Relaxed structures: Fm-3m PtSn2(111) on Fm-3m Au(111)

3 cells of PtSn2(111) on 7 of Au(111), with [11-2] along [2-31]; the film is strained by −2.7% and −2.7% in the plane and +3.9% along its normal. The learned potential PET-MAD placed the film on the substrate, for up to three pairs of terminations. DFT then relaxed up to 6 Å on each side of the interface, with the rest of the substrate held and the rest of the film rigid, and the same atoms of each slab alone.

The interface (35 Au, 12 Pt and 24 Sn atoms), relaxed in r2SCAN+rVV10:
71
Lattice="-1.4537 7.5535 0 -5.8147 -5.0357 0 0 0 40.32" pbc="T T F"
Au -5.813 -3.36 7.425
Au -4.359 -0.842 7.425
Au -1.452 -0.842 7.425
Au -5.813 1.676 7.425
Au -2.906 1.676 7.425
Au -4.359 4.194 7.425
Au -1.452 4.194 7.425
Au -4.361 -2.522 9.852
Au -5.814 -0.004 9.852
Au -2.907 -0.004 9.852
Au -4.361 2.514 9.852
Au -1.454 2.514 9.852
Au -2.907 5.032 9.852
Au -1.453 7.55 9.852
Au -5.815 -1.679 12.223
Au -2.907 -1.679 12.223
Au -4.361 0.839 12.223
Au -1.454 0.839 12.223
Au -5.815 3.357 12.223
Au -2.907 3.357 12.223
Au -1.454 5.875 12.223
Au -5.827 -3.382 14.547
Au -4.323 -0.83 14.545
Au -1.474 4.242 14.55
Au -2.918 1.631 14.569
Au -5.852 1.723 14.567
Au -4.306 4.214 14.562
Au -1.452 -0.83 14.846
Au -4.368 -2.541 16.814
Au -5.77 0.006 16.821
Au -1.46 2.571 16.816
Au -4.356 2.528 16.896
Au -5.815 -4.94 17.277
Au -2.967 -0.022 17.278
Au -2.831 5.018 17.279
Sn -3.372 -2.462 19.287
Sn -6.322 0.868 19.287
Sn -1.928 1.684 19.288
Pt -5.334 -4.171 20.373
Pt -3.872 0.036 20.381
Pt -2.429 4.232 20.381
Sn -5.815 -1.647 21.248
Sn -1.453 -0.807 21.278
Sn -4.363 2.552 21.251
Sn -5.32 -4.158 23.132
Sn -3.877 0.039 23.137
Sn -2.418 4.223 23.136
Pt -5.808 -1.645 24.134
Pt -1.445 -0.806 24.132
Pt -4.355 2.553 24.142
Sn -3.381 -2.485 25.121
Sn -6.289 0.873 25.121
Sn -1.928 1.712 25.121
Sn -5.804 -1.645 26.97
Sn -1.443 -0.806 26.97
Sn -4.351 2.551 26.97
Pt -3.381 -2.485 27.982
Pt -6.288 0.873 27.982
Pt -1.927 1.712 27.982
Sn -5.319 -4.164 28.976
Sn -3.865 0.032 28.976
Sn -2.412 4.229 28.976
Sn -3.378 -2.488 30.861
Sn -6.286 0.869 30.861
Sn -1.925 1.708 30.861
Pt -5.317 -4.167 31.717
Pt -3.863 0.03 31.717
Pt -2.409 4.226 31.717
Sn -5.801 -1.652 32.865
Sn -1.44 -0.813 32.865
Sn -4.347 2.544 32.865

The strained slab of Fm-3m PtSn2(111) alone (12 Pt and 24 Sn atoms), relaxed in r2SCAN+rVV10:
36
Lattice="-1.4537 7.5535 0 -5.8147 -5.0357 0 0 0 26.88" pbc="T T F"
Sn -3.398 -2.48 6.671
Sn -6.306 0.877 6.671
Sn -1.945 1.716 6.671
Pt -5.331 -4.161 7.808
Pt -3.877 0.035 7.808
Pt -2.424 4.232 7.808
Sn -5.813 -1.644 8.63
Sn -1.452 -0.805 8.63
Sn -4.359 2.552 8.63
Sn -5.325 -4.164 10.539
Sn -3.872 0.033 10.539
Sn -2.418 4.229 10.539
Pt -5.809 -1.647 11.514
Pt -1.448 -0.807 11.514
Pt -4.355 2.55 11.514
Sn -3.386 -2.486 12.507
Sn -6.293 0.871 12.507
Sn -1.933 1.71 12.507
Sn -5.809 -1.647 14.356
Sn -1.448 -0.807 14.356
Sn -4.355 2.55 14.356
Pt -3.385 -2.486 15.368
Pt -6.293 0.871 15.368
Pt -1.932 1.71 15.368
Sn -5.324 -4.165 16.362
Sn -3.87 0.031 16.362
Sn -2.416 4.227 16.362
Sn -3.383 -2.49 18.247
Sn -6.29 0.868 18.247
Sn -1.929 1.707 18.247
Pt -5.322 -4.168 19.103
Pt -3.868 0.028 19.103
Pt -2.414 4.225 19.103
Sn -5.806 -1.654 20.252
Sn -1.445 -0.814 20.252
Sn -4.352 2.543 20.252
